Relaxed structures: P-6m2 WC(10-11) on P63/mcm Hf5Al3N(10-10)

8 cells of WC(10-11) on 2 of Hf5Al3N(10-10), with [11-2-3] along [1-210]; the film is strained by +3.8% and −1.1% in the plane and −0.6% along its normal. The learned potential PET-MAD placed the film on the substrate, for up to three pairs of terminations. DFT then relaxed up to 6 Å on each side of the interface, with the rest of the substrate held and the rest of the film rigid, and the same atoms of each slab alone.

The interface (24 Al, 56 C, 40 Hf, 8 N and 56 W atoms), relaxed in r2SCAN+rVV10:
184
Lattice="0 8.0311 0 -11.2574 0 0 0 0 40.32" pbc="T T F"
Al -9.843 2.462 7.22
Al -4.215 2.462 7.22
Al -7.034 5.57 7.222
Al -1.405 5.57 7.222
Hf -8.442 0 7.8
Hf -5.628 0 7.8
Hf -2.813 0 7.8
Hf 0.001 0 7.8
Hf -7.034 3.095 8.606
Hf -1.406 3.095 8.606
Hf -9.848 4.934 8.607
Hf -4.219 4.934 8.607
Al -7.036 0.77 10.131
Al -1.407 0.77 10.131
Hf -9.848 2.196 10.113
Hf -4.219 2.196 10.113
N -8.442 4.015 10.144
N -5.628 4.013 10.147
N -2.813 4.015 10.144
N 0.001 4.013 10.147
Hf -7.032 5.831 10.114
Hf -1.404 5.831 10.114
Al -9.849 7.258 10.131
Al -4.221 7.258 10.131
Hf -7.033 3.109 11.719
Hf -1.404 3.109 11.719
Hf -9.849 4.923 11.718
Hf -4.22 4.923 11.718
Hf -8.443 0 12.449
Hf -5.629 0 12.449
Hf -2.814 0 12.449
Hf 0 0 12.449
Al -9.85 2.395 12.938
Al -4.221 2.395 12.938
Al -7.036 5.636 12.938
Al -1.407 5.636 12.938
Al -7.036 1.621 14.279
Al -1.407 1.621 14.279
Al -9.85 6.41 14.279
Al -4.221 6.41 14.279
Hf -8.443 4.016 14.768
Hf -5.629 4.016 14.768
Hf -2.814 4.016 14.768
Hf 0 4.016 14.768
Hf -4.244 0.92 15.493
Hf -1.445 7.093 15.5
Hf -9.893 0.91 15.575
Hf -7.068 7.155 15.575
Al -6.763 4.786 17.014
Hf -4.276 6.228 17.001
N -5.733 0.084 17.086
Hf -1.515 1.774 17.117
Hf -7.049 1.92 17.059
Al -9.75 3.255 17.098
Al -4.228 3.281 17.146
Al -1.492 4.68 17.123
Hf -9.911 6.233 17.137
N -0.126 7.948 17.11
N -2.917 7.985 17.069
N -8.603 0.143 17.168
Hf -1.607 6.991 18.61
Hf -4.293 0.819 18.662
Hf -10.358 0.8 18.822
Hf -7.325 7.656 18.813
Hf -11.069 4.01 19.332
Hf -8.03 4.782 19.27
Hf -2.791 4.048 19.608
Al -5.097 6.046 19.58
Hf -5.656 3.219 19.665
Al -8.22 2.145 19.948
Al -1.639 1.362 20.023
Al -10.002 6.347 20.116
W -9.078 0.175 21.641
W -6.326 1.083 21.64
W -3.464 6.198 21.642
W -0.72 7.181 21.577
W -3.607 2.136 21.666
W -0.73 3.138 21.709
W -9.204 4.094 21.667
W -6.37 5.157 21.685
C -11.152 5.138 21.796
C -8.371 6.106 21.815
C -2.706 0.151 21.9
C -11.164 1.117 21.855
C -5.58 3.134 21.929
C -2.746 4.16 21.893
C -5.504 7.125 21.912
C -8.337 2.124 22
W -1.516 5.122 23.449
W -9.964 6.11 23.435
W -4.312 0.09 23.459
W -1.514 1.09 23.455
W -9.962 2.082 23.471
W -7.135 3.092 23.476
W -4.333 4.111 23.462
W -7.144 7.103 23.455
C -9.155 0.069 23.794
C -6.323 1.072 23.798
C -3.517 2.1 23.811
C -0.708 3.109 23.824
C -9.155 4.107 23.825
C -6.346 5.108 23.825
C -3.511 6.109 23.789
C -0.699 7.112 23.767
W -10.75 0.048 25.34
W -7.934 1.048 25.348
W -5.116 2.059 25.35
W -2.302 3.071 25.348
W -2.301 7.079 25.345
W -10.744 4.071 25.351
W -7.934 5.069 25.354
W -5.118 6.075 25.351
C -1.494 1.049 25.649
C -9.94 6.068 25.645
C -4.305 0.043 25.654
C -9.935 2.048 25.658
C -7.122 3.049 25.662
C -4.306 4.063 25.655
C -1.492 5.068 25.652
C -7.121 7.069 25.655
W -5.905 0.014 27.212
W -3.091 1.018 27.212
W -0.276 2.022 27.212
W -8.719 3.026 27.212
W -5.905 4.03 27.212
W -3.091 5.034 27.212
W -0.276 6.037 27.212
W -8.719 7.041 27.212
C -10.721 0.007 27.53
C -7.906 1.011 27.53
C -5.092 2.015 27.53
C -2.278 3.019 27.53
C -10.721 4.023 27.53
C -7.906 5.027 27.53
C -5.092 6.031 27.53
C -2.278 7.035 27.53
W -9.507 0.982 29.091
W -6.693 1.986 29.091
W -3.879 2.99 29.091
W -1.064 3.994 29.091
W -9.507 4.997 29.091
W -6.693 6.001 29.091
W -3.879 7.005 29.091
W -1.064 8.009 29.091
C -3.064 0.971 29.399
C -0.249 1.975 29.399
C -8.692 2.979 29.399
C -5.878 3.983 29.399
C -3.064 4.986 29.399
C -0.249 5.99 29.399
C -8.692 6.994 29.399
C -5.878 7.998 29.399
W -4.667 0.945 30.985
W -1.853 1.949 30.985
W -10.296 2.953 30.985
W -7.482 3.957 30.985
W -4.667 4.96 30.985
W -1.853 5.964 30.985
W -10.296 6.968 30.985
W -7.482 7.972 30.985
C -9.491 0.945 31.278
C -6.677 1.949 31.278
C -3.863 2.953 31.278
C -1.048 3.956 31.278
C -9.491 4.96 31.278
C -6.677 5.964 31.278
C -3.863 6.968 31.278
C -1.048 7.972 31.278
W -11.109 0.958 32.823
W -8.294 1.962 32.823
W -5.48 2.966 32.823
W -2.666 3.97 32.823
W -11.109 4.974 32.823
W -8.294 5.978 32.823
W -5.48 6.982 32.823
W -2.666 7.986 32.823
C -4.636 0.866 33.109
C -1.822 1.869 33.109
C -10.265 2.873 33.109
C -7.45 3.877 33.109
C -4.636 4.881 33.109
C -1.822 5.885 33.109
C -10.265 6.889 33.109
C -7.45 7.893 33.109

The strained slab of P-6m2 WC(10-11) alone (56 C and 56 W atoms), relaxed in r2SCAN+rVV10:
112
Lattice="0 8.0311 0 -11.2574 0 0 0 0 25.6" pbc="T T F"
W -9.232 0.157 7.094
W -6.417 1.161 7.094
W -3.603 2.165 7.094
W -0.789 3.169 7.094
W -9.232 4.173 7.094
W -6.417 5.177 7.094
W -3.603 6.18 7.094
W -0.789 7.184 7.094
C -2.78 0.129 7.301
C -11.223 1.133 7.301
C -8.409 2.137 7.301
C -5.594 3.141 7.301
C -2.78 4.145 7.301
C -11.223 5.149 7.301
C -8.409 6.153 7.301
C -5.594 7.157 7.301
W -4.384 0.099 8.871
W -1.569 1.103 8.871
W -10.013 2.107 8.871
W -7.198 3.11 8.871
W -4.384 4.114 8.871
W -1.57 5.118 8.871
W -10.013 6.122 8.871
W -7.198 7.126 8.871
C -9.202 0.097 9.169
C -6.388 1.101 9.169
C -3.574 2.105 9.169
C -0.759 3.109 9.169
C -9.202 4.113 9.169
C -6.388 5.117 9.169
C -3.574 6.121 9.169
C -0.759 7.125 9.169
W -10.805 0.064 10.744
W -7.991 1.068 10.744
W -5.176 2.072 10.744
W -2.362 3.075 10.744
W -10.805 4.079 10.744
W -7.991 5.083 10.744
W -5.176 6.087 10.744
W -2.362 7.091 10.744
C -4.364 0.054 11.057
C -1.55 1.058 11.057
C -9.993 2.062 11.057
C -7.179 3.066 11.057
C -4.364 4.07 11.057
C -1.55 5.074 11.057
C -9.993 6.077 11.057
C -7.179 7.081 11.057
W -5.965 0.026 12.611
W -3.15 1.03 12.611
W -0.336 2.033 12.611
W -8.779 3.037 12.611
W -5.965 4.041 12.611
W -3.15 5.045 12.611
W -0.336 6.049 12.611
W -8.779 7.053 12.611
C -10.78 0.019 12.929
C -7.966 1.023 12.929
C -5.152 2.027 12.929
C -2.337 3.031 12.929
C -10.78 4.035 12.929
C -7.966 5.038 12.929
C -5.152 6.042 12.929
C -2.337 7.046 12.929
W -9.567 0.993 14.491
W -6.753 1.997 14.491
W -3.938 3.001 14.491
W -1.124 4.005 14.491
W -9.567 5.009 14.491
W -6.753 6.013 14.491
W -3.938 7.017 14.491
W -1.124 8.021 14.491
C -3.123 0.982 14.798
C -0.309 1.986 14.798
C -8.752 2.99 14.798
C -5.937 3.994 14.798
C -3.123 4.998 14.798
C -0.309 6.002 14.798
C -8.752 7.006 14.798
C -5.937 8.009 14.798
W -4.727 0.957 16.385
W -1.913 1.96 16.385
W -10.356 2.964 16.385
W -7.541 3.968 16.385
W -4.727 4.972 16.385
W -1.913 5.976 16.385
W -10.356 6.98 16.385
W -7.541 7.984 16.385
C -9.551 0.956 16.677
C -6.736 1.96 16.677
C -3.922 2.964 16.677
C -1.108 3.968 16.677
C -9.551 4.972 16.677
C -6.736 5.976 16.677
C -3.922 6.98 16.677
C -1.108 7.984 16.677
W -11.168 0.97 18.223
W -8.354 1.974 18.223
W -5.539 2.978 18.223
W -2.725 3.982 18.223
W -11.168 4.985 18.223
W -8.354 5.989 18.223
W -5.539 6.993 18.223
W -2.725 7.997 18.223
C -4.696 0.877 18.508
C -1.881 1.881 18.508
C -10.324 2.885 18.508
C -7.51 3.889 18.508
C -4.696 4.893 18.508
C -1.881 5.896 18.508
C -10.324 6.9 18.508
C -7.51 7.904 18.508
